Relaxed point defects in ZnTiN2 (Pna21)

Each is one defect in a periodic cell, named by the atoms that it adds and removes. Nearby atoms may have rearranged, and its site needn't be the most stable one. Unless it was free, the lattice is the bulk crystal's, which may come from another functional.

N in place of one Zn atom (N33Ti16Zn15, charge +1), loosely relaxed in r2SCAN:
64
Lattice="-5.6534 -6.5253 5.1887 5.6534 -6.5253 5.1887 -5.6534 6.5253 5.1887" pbc="T T T"
Zn -0.483 -0.805 2.573
N -2.356 2.39 3.164
N 0.415 -2.532 3.262
N -2.429 -0.756 3.28
Zn -2.165 -3.748 4.998
Zn 0.523 -5.711 5.175
Zn 3.389 -4.145 5.193
Ti -5.16 -2.479 5.193
Ti 0.501 -2.457 5.178
Ti -2.363 -0.802 5.198
Zn -5.136 0.787 5.162
Zn -2.368 2.468 5.181
Ti -5.182 4.079 5.167
N -4.422 -5.624 5.388
N -0.524 -0.936 5.74
N -0.421 -4.034 5.83
N -3.315 -2.39 5.761
N -6.086 -0.892 5.759
N -6.201 5.509 5.777
N 2.423 -5.789 5.871
N -6.069 -3.944 5.949
N -3.217 0.772 5.867
N -6.003 2.475 5.858
N -3.578 -5.816 6.135
Zn -3.299 -8.996 7.791
Zn 2.311 -8.952 7.767
Zn -0.502 -7.349 7.795
Ti 2.35 -5.713 7.788
Ti -6.151 -4.062 7.832
Ti -0.489 -4.108 7.765
Zn -3.332 -2.435 7.788
Zn -6.109 -0.801 7.78
Zn -0.495 -0.841 7.814
Ti -3.286 0.821 7.792
Ti -6.105 2.428 7.766
N 0.491 -5.664 8.319
N -5.144 0.876 8.336
N -8.001 2.348 8.281
N -2.305 2.375 8.341
N 0.398 -9.054 8.448
N -5.208 -5.655 8.401
N -2.324 -4.096 8.351
N 0.388 -2.549 8.433
N -8.099 -0.729 8.388
N -2.404 -7.336 8.526
N -5.252 -2.485 8.49
N -2.416 -0.746 8.45
Ti -3.336 -5.674 8.627
Ti -8 -0.838 10.289
Ti -2.268 -7.499 10.421
Zn -2.236 -3.932 10.426
Ti -5.196 -2.394 10.388
Ti -2.329 -0.821 10.381
Zn -5.335 -5.71 10.524
N -3.195 -5.79 10.724
N -3.324 -8.996 10.949
N -3.355 -2.375 10.935
N -8.949 -2.307 10.925
N -6.238 -0.823 10.925
N -6.107 -3.935 11.019
Ti -3.293 -5.706 12.765
Ti -6.116 -4.091 12.947
Zn -3.344 -9.011 12.968
N -5.084 -5.675 13.159

N in place of one Zn atom (N33Ti16Zn15, charge +3), loosely relaxed in r2SCAN:
64
Lattice="-5.6534 -6.5253 5.1887 5.6534 -6.5253 5.1887 -5.6534 6.5253 5.1887" pbc="T T T"
Zn -0.488 -0.844 2.578
N -2.267 2.384 3.119
N 0.426 -2.533 3.299
N -2.415 -0.757 3.275
N -4.754 -5.155 5.088
Zn 3.164 -4.141 5.129
Zn -2.201 -3.874 5.123
Zn 0.492 -5.747 5.168
Ti 0.517 -2.455 5.209
Ti -5.113 -2.397 5.157
Ti -2.312 -0.77 5.185
Zn -5.146 0.795 5.189
Zn -2.302 2.462 5.185
Ti -5.203 4.056 5.19
N -3.681 -5.657 5.732
N -5.626 -4.31 5.738
N -3.302 -2.338 5.73
N -6.147 -0.932 5.747
N -0.459 -0.882 5.796
N -3.211 0.773 5.85
N -6.241 5.473 5.791
N 2.422 -5.798 5.878
N -0.385 -4.035 5.869
N -6.057 2.459 5.858
Zn 2.358 -8.96 7.741
Zn -0.514 -7.291 7.748
Zn -0.677 -1.124 7.743
Zn -3.327 -8.95 7.762
Ti -3.395 -5.657 7.827
Ti 2.37 -5.714 7.794
Ti -6.088 -4.148 7.783
Ti -0.476 -4.139 7.797
Zn -3.356 -2.461 7.791
Zn -6.117 -0.826 7.791
Ti -3.287 0.828 7.767
Ti -6.087 2.43 7.769
N 0.515 -5.67 8.342
N -2.365 -4.155 8.321
N -5.128 0.854 8.323
N -7.956 2.372 8.34
N -2.296 2.425 8.343
N 0.391 -8.97 8.448
N -2.467 -7.21 8.394
N -5.187 -5.669 8.441
N -5.282 -2.57 8.44
N 0.427 -2.572 8.438
N -2.451 -0.749 8.445
N -8.065 -0.757 8.489
Ti -2.339 -7.35 10.346
Zn -2.343 -4.079 10.4
Ti -5.226 -2.454 10.393
Ti -2.349 -0.856 10.393
Ti -8.083 -0.802 10.387
Zn -5.154 -5.721 10.477
N -3.26 -8.932 10.919
N -8.958 -2.372 10.911
N -3.391 -2.417 10.909
N -6.24 -0.864 10.905
N -3.219 -5.813 11.107
N -6.044 -4.034 11.159
Zn -3.292 -8.996 12.966
Ti -3.222 -5.716 13.018
Ti -6.126 -4.022 13.066
N -4.92 -5.345 14.159

N in place of one Zn atom (N33Ti16Zn15, charge -1), loosely relaxed in r2SCAN:
64
Lattice="-5.6534 -6.5253 5.1887 5.6534 -6.5253 5.1887 -5.6534 6.5253 5.1887" pbc="T T T"
Zn -0.455 -0.812 2.528
N -2.339 2.367 3.161
N 0.413 -2.539 3.265
N -2.392 -0.764 3.266
Zn 3.023 -4.206 5.029
Ti -5.096 -2.477 5.064
Zn 0.452 -5.738 5.158
Zn -2.323 -4.125 5.171
Ti 0.488 -2.464 5.181
Ti -2.31 -0.856 5.179
Zn -5.163 0.764 5.174
Zn -2.45 2.448 5.238
Ti -5.188 4.079 5.174
N -3.267 -2.422 5.7
N -6.093 -0.976 5.708
N -0.375 -4.027 5.848
N -0.476 -0.924 5.759
N -3.231 0.696 5.821
N -6.017 2.463 5.847
N -6.199 5.534 5.75
N -3.128 -5.791 5.888
N 2.364 -5.846 5.883
N -5.74 -3.83 6.403
Ti -3.307 0.766 7.737
Zn -3.322 -8.96 7.755
Zn 2.424 -8.997 7.752
Zn -0.48 -7.332 7.766
Ti -3.267 -5.726 7.754
Ti 2.362 -5.738 7.792
Ti -0.461 -4.103 7.77
Zn -3.316 -2.477 7.756
Zn -6.123 -0.882 7.771
Zn -0.463 -0.809 7.841
Ti -6.101 2.415 7.762
N -2.367 2.359 8.215
N 0.453 -9.07 8.255
N 0.512 -5.667 8.336
N -2.306 -4.148 8.321
N -5.151 0.832 8.311
N -7.937 2.37 8.326
N -5.1 -5.749 8.396
N 0.416 -2.54 8.427
N -8.063 -0.777 8.424
N -2.411 -0.775 8.424
N -2.392 -7.302 8.462
Ti -6.089 -4.149 8.458
N -5.176 -2.461 8.616
Ti -2.308 -7.397 10.365
Zn -2.289 -4.091 10.352
Ti -8.022 -0.812 10.368
Ti -2.311 -0.841 10.361
N -0.664 -10.61 10.537
Zn -5.067 -5.823 10.493
Ti -5.119 -2.37 10.511
N -6.064 -4.038 10.824
N -3.295 -8.971 10.904
N -8.996 -2.38 10.931
N -3.245 -2.419 10.925
N -6.179 -0.847 10.942
N -3.132 -5.816 11.038
Zn -3.298 -8.997 12.949
Ti -6.126 -4.109 12.874
Ti -3.281 -5.715 12.974
N -5.138 -5.625 13.305

N in place of one Zn atom (N33Ti16Zn15, charge -3), loosely relaxed in r2SCAN:
64
Lattice="-5.6534 -6.5253 5.1887 5.6534 -6.5253 5.1887 -5.6534 6.5253 5.1887" pbc="T T T"
Zn -0.428 -0.772 2.544
N -2.334 2.356 3.191
N 0.408 -2.518 3.274
N -2.373 -0.752 3.253
Zn 3.027 -4.132 4.977
Zn 0.47 -5.763 5.175
Zn -2.35 -4.122 5.173
Ti -5.153 -2.501 5.17
Ti 0.468 -2.446 5.191
Ti -2.323 -0.854 5.167
Zn -5.166 0.767 5.16
Ti -5.186 4.071 5.161
Zn -2.308 2.44 5.266
N -3.287 -2.416 5.725
N -6.12 -0.932 5.734
N -0.383 -4.03 5.836
N -0.5 -0.904 5.757
N -3.24 0.691 5.8
N -6.214 5.496 5.768
N -3.093 -5.803 5.901
N 2.403 -5.789 5.878
N -6.014 2.463 5.851
N -5.876 -4.024 6.225
Zn -3.341 -8.938 7.719
Ti -3.334 0.764 7.72
Zn 2.414 -8.987 7.764
Zn -0.466 -7.344 7.77
Ti -3.286 -5.725 7.771
Ti 2.379 -5.709 7.8
Ti -0.467 -4.098 7.757
Zn -3.305 -2.463 7.783
Zn -6.119 -0.883 7.787
Zn -0.461 -0.801 7.831
Ti -6.1 2.434 7.771
Ti -6.058 -4.102 8.046
N -2.483 2.366 8.146
N 0.51 -5.651 8.323
N -2.302 -4.14 8.328
N -5.173 0.838 8.324
N -7.924 2.386 8.331
N 0.512 -8.978 8.383
N -5.077 -5.739 8.448
N 0.414 -2.542 8.414
N -8.046 -0.801 8.433
N -2.399 -0.761 8.448
N -2.387 -7.31 8.455
N -5.174 -2.482 8.587
N -0.592 -10.718 10.135
Ti -2.318 -7.393 10.364
Zn -2.294 -4.083 10.363
Ti -8.008 -0.822 10.372
Ti -2.325 -0.836 10.381
Zn -5.125 -5.714 10.51
Ti -5.165 -2.475 10.511
N -3.333 -8.947 10.924
N -8.998 -2.391 10.903
N -3.268 -2.42 10.935
N -6.163 -0.882 10.945
N -3.128 -5.814 11.004
N -6.06 -4.025 11.063
Zn -3.276 -9.023 12.967
Ti -3.244 -5.732 12.951
N -5.047 -5.697 13.249
Ti -6.109 -4.115 13.384

N in place of one Zn atom (N33Ti16Zn15, charge +2, atomic moments summing to 0.8 μB), loosely relaxed in r2SCAN:
64
Lattice="-5.6534 -6.5253 5.1887 5.6534 -6.5253 5.1887 -5.6534 6.5253 5.1887" pbc="T T T"
Zn -0.482 -0.841 2.581
N -2.266 2.383 3.116
N 0.429 -2.528 3.307
N -2.408 -0.752 3.285
N -4.811 -5.199 5.066
Zn 3.232 -4.154 5.142
Zn 0.49 -5.742 5.179
Zn -2.256 -3.958 5.154
Ti 0.515 -2.455 5.219
Ti -5.101 -2.408 5.165
Ti -2.302 -0.779 5.2
Zn -5.149 0.785 5.192
Zn -2.303 2.463 5.182
Ti -5.2 4.051 5.194
N -3.639 -5.628 5.702
N -5.666 -4.291 5.718
N -3.288 -2.341 5.737
N -6.157 -0.934 5.746
N -0.446 -0.871 5.813
N -6.249 5.46 5.799
N 2.421 -5.799 5.885
N -0.394 -4.03 5.871
N -3.209 0.767 5.854
N -6.054 2.456 5.862
Zn -0.511 -7.3 7.749
Ti -6.09 -4.15 7.746
Zn -3.321 -8.957 7.766
Zn 2.359 -8.962 7.753
Ti -3.391 -5.657 7.777
Ti 2.368 -5.714 7.801
Ti -0.479 -4.124 7.799
Zn -3.342 -2.458 7.795
Zn -0.606 -1.018 7.799
Zn -6.131 -0.827 7.792
Ti -3.287 0.828 7.776
Ti -6.09 2.432 7.777
N 0.511 -5.666 8.343
N -2.36 -4.155 8.327
N -5.131 0.853 8.329
N -7.946 2.388 8.337
N -2.3 2.418 8.342
N -2.471 -7.205 8.389
N -5.178 -5.66 8.418
N -5.28 -2.569 8.43
N 0.428 -2.562 8.441
N -2.44 -0.746 8.45
N 0.4 -8.977 8.453
N -8.079 -0.753 8.495
Ti -2.343 -7.347 10.345
Zn -2.345 -4.084 10.395
Ti -5.233 -2.45 10.381
Ti -2.354 -0.858 10.396
Ti -8.099 -0.785 10.39
Zn -5.147 -5.713 10.458
N -3.254 -8.943 10.915
N -8.962 -2.378 10.914
N -3.397 -2.418 10.911
N -6.242 -0.862 10.906
N -3.222 -5.811 11.114
N -6.043 -4.033 11.149
Zn -3.29 -8.992 12.966
Ti -3.247 -5.696 13.03
Ti -6.113 -4.037 13.062
N -4.964 -5.389 14.092

N in place of one Zn atom (N33Ti16Zn15, charge -2, atomic moments summing to 0.7 μB), loosely relaxed in r2SCAN:
64
Lattice="-5.6534 -6.5253 5.1887 5.6534 -6.5253 5.1887 -5.6534 6.5253 5.1887" pbc="T T T"
Zn -0.436 -0.786 2.548
N -2.322 2.366 3.191
N 0.414 -2.518 3.281
N -2.375 -0.751 3.268
Zn 2.99 -4.166 4.984
Ti -5.132 -2.49 5.104
Zn 0.463 -5.762 5.174
Zn -2.336 -4.118 5.178
Ti 0.475 -2.445 5.197
Ti -2.32 -0.854 5.181
Zn -5.166 0.767 5.17
Ti -5.187 4.073 5.167
Zn -2.33 2.448 5.268
N -3.294 -2.419 5.722
N -6.112 -0.955 5.726
N -0.376 -4.028 5.842
N -0.49 -0.899 5.764
N -3.234 0.698 5.804
N -6.216 5.499 5.772
N -3.088 -5.795 5.913
N 2.392 -5.81 5.894
N -6.015 2.463 5.856
N -5.858 -4.003 6.184
Zn -3.336 -8.939 7.727
Ti -3.326 0.768 7.723
Zn 2.437 -8.979 7.753
Zn -0.472 -7.329 7.766
Ti -3.272 -5.724 7.777
Ti 2.377 -5.717 7.81
Ti -0.463 -4.096 7.764
Zn -3.312 -2.468 7.785
Zn -6.113 -0.885 7.786
Zn -0.46 -0.801 7.837
Ti -6.093 2.431 7.775
Ti -6.075 -4.116 8.064
N -2.453 2.374 8.17
N 0.509 -8.991 8.327
N 0.513 -5.652 8.332
N -2.302 -4.141 8.332
N -5.162 0.833 8.324
N -7.923 2.385 8.333
N -5.098 -5.717 8.427
N 0.417 -2.539 8.419
N -8.043 -0.787 8.432
N -2.406 -0.762 8.44
N -2.388 -7.307 8.468
N -5.189 -2.501 8.597
N -0.619 -10.722 10.156
Ti -2.319 -7.39 10.375
Zn -2.294 -4.088 10.367
Ti -8.009 -0.817 10.374
Ti -2.324 -0.84 10.376
Zn -5.128 -5.727 10.494
Ti -5.164 -2.473 10.519
N -3.315 -8.958 10.922
N -8.994 -2.385 10.909
N -3.274 -2.422 10.926
N -6.161 -0.886 10.94
N -3.148 -5.812 11.026
N -6.069 -4.042 11.098
Zn -3.283 -9.008 12.97
Ti -3.25 -5.723 12.966
Ti -6.097 -4.112 13.19
N -5.067 -5.678 13.322

N in place of one Ti atom (N33Ti15Zn16, charge -3), loosely relaxed in r2SCAN:
64
Lattice="-5.6534 -6.5253 5.1887 5.6534 -6.5253 5.1887 -5.6534 6.5253 5.1887" pbc="T T T"
Zn -0.506 -0.781 2.585
N -2.443 -0.726 3.227
N -2.413 2.377 3.172
N 0.402 -2.481 3.288
N -4.548 -1.604 5.147
Zn 0.42 -5.667 5.183
Zn -5.188 -5.624 5.194
Zn -2.536 -3.984 5.221
Zn 3.402 -4.046 5.216
Ti 0.449 -2.392 5.22
Ti -2.623 -0.787 5.188
Zn -5.192 0.863 5.196
Zn -2.374 2.46 5.178
Ti -5.18 4.099 5.2
N -5.767 -1.055 5.713
N -0.615 -0.917 5.741
N -6.146 5.644 5.734
N 2.348 -5.77 5.829
N -3.24 -5.775 5.897
N -0.491 -3.956 5.851
N -3.56 -2.352 5.908
N -3.286 0.842 5.944
N -6.06 2.542 5.9
N -6.173 -4.208 6.079
N 0.383 -9.087 7.741
Ti 2.316 -5.69 7.748
Zn -3.296 -8.96 7.821
Zn 2.338 -8.959 7.767
Zn -0.462 -7.33 7.779
Ti -3.267 -5.747 7.829
Ti -0.509 -4.049 7.769
Zn -6.038 -0.906 7.78
Zn -0.521 -0.798 7.766
Ti -6.145 2.479 7.829
Ti -6.136 -4.129 7.87
Zn -3.448 -2.444 7.904
Ti -3.324 0.863 7.852
N 0.463 -5.612 8.338
N -2.339 -4.128 8.344
N -5.197 0.902 8.348
N -5.073 -5.733 8.383
N -8.025 -0.753 8.413
N -7.992 2.414 8.376
N -2.331 2.417 8.362
N -2.341 -7.302 8.538
N 0.391 -2.501 8.46
N -2.436 -0.722 8.479
N -5.298 -2.531 8.654
Ti -2.091 -7.457 10.438
Zn -5.117 -5.847 10.392
Zn -2.329 -4.106 10.38
Ti -8.02 -0.792 10.354
Ti -2.356 -0.801 10.393
Ti -5.206 -2.477 10.631
N -3.306 -8.883 10.931
N -6.102 -4.178 10.933
N -3.259 -2.402 10.869
N -6.223 -0.805 10.898
N -3.107 -5.856 11.047
N -8.985 -2.36 10.955
Ti -6.133 -4.137 12.865
Zn -3.31 -8.978 12.96
Ti -3.264 -5.713 12.95
N -5.095 -5.686 13.518

N in place of one Ti atom (N33Ti15Zn16, charge -5), loosely relaxed in r2SCAN:
64
Lattice="-5.6534 -6.5253 5.1887 5.6534 -6.5253 5.1887 -5.6534 6.5253 5.1887" pbc="T T T"
Zn -0.581 -0.803 2.678
N 0.387 -2.525 3.209
N -2.539 -0.758 3.208
N -2.369 2.373 3.167
Zn 0.485 -5.725 5.143
Zn -4.91 1.117 5.101
Zn -5.188 -5.631 5.202
Zn -2.321 -4.144 5.184
Zn 3.437 -3.994 5.228
Ti 0.419 -2.442 5.181
Ti -3.207 -0.982 5.17
Zn -2.294 2.443 5.162
Ti -5.172 4.118 5.221
N -5.045 -0.857 5.316
N 2.405 -5.784 5.782
N -0.376 -0.922 5.755
N -6.049 2.525 5.847
N -6.128 5.654 5.784
N -3.241 -5.827 5.853
N -0.382 -4.083 5.871
N -2.941 -2.546 5.961
N -6.128 -4.18 6.065
N -3.08 0.878 6.051
Ti 2.356 -5.695 7.702
Zn -0.52 -0.797 7.7
Zn -3.308 -8.987 7.803
Zn 2.357 -9.028 7.76
Zn -0.454 -7.303 7.842
Ti -3.3 -5.744 7.782
Ti -6.105 -4.094 7.848
Ti -0.505 -4.037 7.758
Zn -3.378 -2.469 7.826
Zn -6.153 -0.91 7.801
Ti -6.111 2.417 7.774
N 0.402 -9.055 7.851
Ti -3.251 0.85 7.882
N 0.511 -5.563 8.259
N -5.18 0.841 8.298
N -7.943 2.362 8.345
N -5.108 -5.723 8.36
N -2.324 -4.214 8.38
N -2.297 2.447 8.399
N -2.406 -7.294 8.461
N 0.387 -2.49 8.505
N -8.102 -0.795 8.465
N -2.373 -0.754 8.516
N -5.228 -2.491 8.604
Ti -2.389 -7.401 10.405
Zn -5.161 -5.809 10.372
Zn -2.328 -4.141 10.378
Ti -8.008 -0.843 10.379
Ti -2.316 -0.831 10.406
Ti -5.161 -2.454 10.587
N -6.05 -4.108 10.933
N -8.972 -2.409 10.949
N -3.238 -2.433 10.881
N -6.19 -0.824 10.911
N -3.388 -8.976 10.956
N -0.655 -7.512 10.952
N -3.238 -5.762 11.113
Ti -6.123 -4.095 12.88
Zn -3.349 -9.013 12.956
Ti -3.303 -5.721 12.996
N -5.132 -5.652 13.548

N in place of one Ti atom (N33Ti15Zn16, charge -2, atomic moments summing to 0.8 μB), loosely relaxed in r2SCAN:
64
Lattice="-5.6534 -6.5253 5.1887 5.6534 -6.5253 5.1887 -5.6534 6.5253 5.1887" pbc="T T T"
Zn -0.492 -0.788 2.574
N -2.429 -0.733 3.242
N -2.413 2.372 3.163
N 0.405 -2.492 3.283
Zn 0.423 -5.674 5.177
Zn -5.193 -5.629 5.197
Zn 3.39 -4.062 5.21
Zn -2.513 -4.001 5.214
Ti 0.453 -2.404 5.204
N -4.579 -1.563 5.227
Ti -2.528 -0.791 5.171
Zn -5.154 0.885 5.177
Zn -2.359 2.464 5.171
Ti -5.182 4.097 5.19
N -0.612 -0.909 5.73
N -6.15 5.639 5.728
N 2.347 -5.779 5.836
N -0.496 -3.955 5.839
N -5.774 -1.041 5.762
N -3.245 -5.763 5.895
N -3.628 -2.305 5.923
N -3.248 0.812 5.908
N -6.056 2.53 5.89
N -6.17 -4.188 6.053
N 0.401 -9.067 7.798
Zn -3.294 -8.969 7.806
Zn 2.355 -8.964 7.757
Zn -0.47 -7.325 7.783
Ti -3.277 -5.745 7.829
Ti 2.314 -5.695 7.754
Ti -6.142 -4.125 7.847
Ti -0.513 -4.051 7.763
Zn -6.042 -0.91 7.832
Zn -0.519 -0.795 7.773
Ti -3.313 0.86 7.829
Ti -6.14 2.469 7.819
Zn -3.461 -2.458 7.939
N 0.459 -5.612 8.335
N -2.345 -4.128 8.338
N -5.184 0.894 8.335
N -5.085 -5.727 8.378
N 0.387 -2.504 8.447
N -8.033 -0.75 8.411
N -7.989 2.411 8.377
N -2.334 2.409 8.354
N -2.355 -7.307 8.543
N -2.443 -0.731 8.458
N -5.308 -2.545 8.671
Ti -2.137 -7.452 10.434
Zn -5.124 -5.814 10.383
Zn -2.324 -4.104 10.372
Ti -8.028 -0.79 10.355
Ti -2.357 -0.805 10.379
Ti -5.211 -2.475 10.643
N -3.313 -8.89 10.925
N -8.987 -2.364 10.946
N -3.257 -2.401 10.869
N -6.231 -0.806 10.902
N -3.104 -5.867 11.035
N -6.101 -4.167 10.965
Ti -6.121 -4.12 12.894
Zn -3.313 -8.981 12.963
Ti -3.268 -5.713 12.954
N -5.094 -5.689 13.515

N in place of one Ti atom (N33Ti15Zn16, charge -4, atomic moments summing to 0.7 μB), loosely relaxed in r2SCAN:
64
Lattice="-5.6534 -6.5253 5.1887 5.6534 -6.5253 5.1887 -5.6534 6.5253 5.1887" pbc="T T T"
Zn -0.563 -0.796 2.638
N 0.381 -2.512 3.243
N -2.502 -0.76 3.239
N -2.383 2.369 3.165
Zn -4.908 1.11 5.096
Zn 0.48 -5.721 5.16
Zn -5.193 -5.614 5.199
Zn -2.317 -4.187 5.162
Zn 3.401 -4.014 5.232
Ti 0.401 -2.407 5.195
Ti -2.912 -0.96 5.244
Zn -2.299 2.474 5.165
Ti -5.184 4.124 5.2
N -4.875 -0.959 5.355
N -6.125 -0.947 5.741
N -0.595 -0.921 5.718
N 2.396 -5.791 5.804
N -6.053 2.534 5.849
N -6.139 5.658 5.759
N -3.248 -5.835 5.868
N -0.374 -4.049 5.864
N -3.006 -2.604 5.926
N -3.146 0.933 6.041
N -6.149 -4.161 6.055
Ti 2.354 -5.716 7.725
Zn -0.534 -0.8 7.707
Zn -3.315 -8.985 7.808
Zn 2.348 -9.004 7.786
Zn -0.469 -7.316 7.819
Ti -3.3 -5.747 7.799
Ti -6.115 -4.095 7.842
Ti -0.505 -4.052 7.762
Zn -3.399 -2.491 7.816
Zn -6.126 -0.889 7.835
Ti -6.12 2.435 7.777
N 0.395 -9.06 7.851
Ti -3.279 0.868 7.881
N 0.498 -5.594 8.296
N -5.189 0.866 8.319
N -7.956 2.356 8.325
N -5.111 -5.719 8.361
N -2.322 -4.206 8.376
N -8.089 -0.786 8.442
N -2.309 2.447 8.405
N -2.402 -7.301 8.486
N 0.38 -2.495 8.474
N -2.414 -0.755 8.487
N -5.243 -2.497 8.609
Ti -2.306 -7.401 10.41
Zn -5.207 -5.844 10.373
Zn -2.337 -4.135 10.381
Ti -8.015 -0.836 10.367
Ti -2.333 -0.832 10.384
Ti -5.167 -2.462 10.597
N -3.382 -8.916 10.945
N -6.056 -4.122 10.943
N -8.99 -2.389 10.95
N -3.245 -2.428 10.886
N -6.2 -0.823 10.91
N -3.228 -5.808 11.071
Ti -6.129 -4.099 12.889
Zn -3.341 -9.011 12.958
Ti -3.306 -5.729 12.971
N -5.13 -5.672 13.533

Zn in place of one N atom (N31Ti16Zn17, charge +1, atomic moments summing to 1.7 μB), loosely relaxed in r2SCAN:
64
Lattice="-5.6534 -6.5253 5.1887 5.6534 -6.5253 5.1887 -5.6534 6.5253 5.1887" pbc="T T T"
N -0.466 -0.648 0.695
Zn -0.369 -0.899 2.836
N -2.16 2.397 3.134
N 0.464 -2.572 3.321
N -2.357 -0.651 3.309
Zn -4.908 -5.77 4.969
Zn 3.139 -3.962 5.007
Ti -5.174 -2.43 5.028
Zn 0.542 -5.663 5.218
Zn -2.284 -4.048 5.231
Ti 0.489 -2.427 5.244
Ti -2.358 -0.812 5.221
Zn -2.319 2.486 5.225
Zn -5.229 0.854 5.266
Ti -5.194 4.191 5.26
N -3.372 -2.393 5.705
N -6.136 -0.914 5.71
N -0.493 -0.851 5.721
N -0.471 -7.277 5.812
N -3.149 -5.766 5.85
N -3.26 0.766 5.791
N -0.366 -3.989 5.923
N -6.056 2.596 5.903
N 2.591 -5.681 6.04
Ti -6.692 -5.262 6.798
Zn -3.311 -8.927 7.73
Ti -3.332 0.798 7.726
Ti -3.359 -5.625 7.774
Ti -0.525 -3.977 7.848
Zn -3.529 -2.41 7.802
Zn -6.007 -0.989 7.804
Zn -0.506 -0.829 7.751
Ti -6.091 2.412 7.813
Zn 2.572 -8.927 7.877
Zn -0.6 -7.133 7.871
Ti 2.291 -5.594 8.003
N 0.471 -8.928 8.175
N -2.419 2.39 8.24
N -5.215 -5.522 8.273
N -2.402 -4.041 8.334
N 0.412 -5.528 8.431
N -7.967 -0.763 8.427
N -2.445 -0.749 8.438
N -5.141 0.811 8.361
N -7.922 2.383 8.375
N -2.505 -7.223 8.471
N 0.419 -2.445 8.529
Zn -5.815 -3.475 8.623
Ti -2.348 -7.319 10.387
Zn -5.153 -5.67 10.392
Zn -2.337 -4.01 10.363
Ti -7.934 -0.804 10.355
Ti -2.341 -0.761 10.369
N -0.45 -10.609 10.635
N -8.987 -2.337 10.901
N -3.33 -8.866 10.972
N -3.193 -5.731 11.022
N -3.214 -2.315 11.01
N -6.058 -4.006 11.101
Ti -5.113 -2.333 11.303
Ti -3.207 -5.722 12.939
Zn -3.258 -8.999 13.009
Ti -6.151 -4.151 13.108
N -5.063 -5.728 13.404

Zn in place of one N atom (N31Ti16Zn17, charge +3), loosely relaxed in r2SCAN:
64
Lattice="-5.6534 -6.5253 5.1887 5.6534 -6.5253 5.1887 -5.6534 6.5253 5.1887" pbc="T T T"
Zn -0.437 -0.784 2.594
N -2.23 2.446 3.141
N -2.384 -0.706 3.197
N 0.365 -2.523 3.256
Zn -2.306 -4.172 5.111
Ti -5.172 -2.415 5.055
Ti -2.345 -0.779 5.116
Zn -5.149 -5.746 5.231
Zn 0.482 -5.7 5.201
Zn 3.261 -4.056 5.221
Ti 0.446 -2.443 5.176
Zn -5.151 0.842 5.177
Zn -2.326 2.46 5.204
Ti -5.192 4.062 5.197
N -3.315 -2.409 5.549
N -0.54 -0.875 5.742
N -6.031 -3.949 5.784
N -3.235 0.746 5.844
N -6.159 5.639 5.751
N -3.228 -5.806 5.864
N 2.425 -5.777 5.868
N -0.416 -4.015 5.851
N -6.086 2.499 5.86
Zn -2.851 -2.575 7.418
Zn -6.316 -0.702 7.6
Ti -6.106 -3.99 7.732
Zn -3.359 -9.028 7.764
Ti -3.334 -5.705 7.771
Ti 2.398 -5.657 7.777
Ti -0.425 -4.119 7.774
Zn -0.489 -0.88 7.768
Ti -3.372 0.76 7.76
Ti -6.134 2.418 7.775
Zn 2.519 -8.979 7.863
Zn -0.618 -7.173 7.871
N 0.38 -9.053 8.216
N 0.558 -5.657 8.337
N -5.204 -5.53 8.324
N -2.283 -4.191 8.323
N -5.203 0.793 8.336
N -7.987 2.332 8.288
N -2.514 -7.299 8.44
N -8.102 -0.761 8.432
N -2.457 2.303 8.39
N 0.392 -2.543 8.459
N -2.587 -0.88 8.483
Zn -4.557 -1.837 8.936
Ti -2.41 -7.358 10.355
Zn -5.218 -5.686 10.384
Zn -2.365 -4.094 10.361
Ti -8.02 -0.852 10.361
Ti -2.342 -0.821 10.437
N -0.505 -7.417 10.825
N -3.362 -8.911 10.93
N -8.995 -2.405 10.924
N -3.4 -2.396 10.875
N -6.169 -0.86 10.948
N -3.28 -5.789 11.02
N -6.141 -4.106 11.262
Ti -5.246 -2.452 11.383
Ti -3.355 -5.737 12.941
Zn -3.346 -8.977 12.961
Ti -6.251 -4.275 13.166
N -5.182 -5.776 13.585

Zn in place of one N atom (N31Ti16Zn17, charge +5), loosely relaxed in r2SCAN:
64
Lattice="-5.6534 -6.5253 5.1887 5.6534 -6.5253 5.1887 -5.6534 6.5253 5.1887" pbc="T T T"
Zn -0.45 -0.823 2.6
N -2.248 2.406 3.122
N -2.389 -0.738 3.222
N 0.378 -2.536 3.26
Ti -5.181 -2.477 5.04
Zn -2.364 -4.159 5.143
Ti -2.365 -0.82 5.135
Zn -5.14 0.83 5.138
Zn -5.129 -5.761 5.221
Zn 3.264 -4.092 5.194
Ti 0.43 -2.431 5.184
Zn -2.295 2.448 5.183
Ti -5.159 4.038 5.21
Zn 0.476 -5.521 5.385
N -3.385 -2.423 5.658
N -3.194 -5.854 5.839
N -6.049 -3.991 5.804
N -0.56 -0.872 5.756
N -3.226 0.744 5.794
N -6.107 5.626 5.762
N 2.426 -5.811 5.88
N -0.497 -3.947 5.898
N -6.057 2.467 5.871
Zn -6.471 -0.471 7.452
Zn -2.935 -2.517 7.553
Zn -3.359 -9.021 7.738
Ti -3.331 -5.734 7.74
Ti -6.148 -4.099 7.716
Ti -3.349 0.814 7.69
Ti 2.378 -5.7 7.793
Ti -0.489 -4.106 7.817
Zn -0.455 -0.895 7.762
Ti -6.138 2.432 7.784
Zn 2.556 -9.018 7.881
Zn -0.577 -7.248 7.942
N 0.391 -9.08 8.179
N 0.519 -5.668 8.293
N -5.207 -5.589 8.306
N -2.366 -4.18 8.342
N -5.194 0.785 8.342
N -7.978 2.29 8.319
N -2.482 -7.319 8.401
N -8.129 -0.793 8.398
N -2.435 2.318 8.354
N 0.377 -2.552 8.477
N -2.679 -0.837 8.529
Zn -4.635 -0.97 9.208
Ti -2.426 -7.406 10.322
Ti -7.977 -0.882 10.315
Zn -5.193 -5.735 10.361
Zn -2.34 -4.141 10.375
Ti -2.279 -0.854 10.491
N -6.014 -0.931 10.699
N -0.5 -7.465 10.797
N -3.375 -8.951 10.911
N -8.948 -2.416 10.895
N -3.259 -5.837 11.026
N -3.275 -2.445 10.976
N -6.068 -4.099 11.16
Ti -5.123 -2.493 11.359
Zn -3.371 -9.016 12.936
Ti -3.387 -5.745 12.943
Ti -6.251 -4.284 13.072
N -5.212 -5.769 13.583
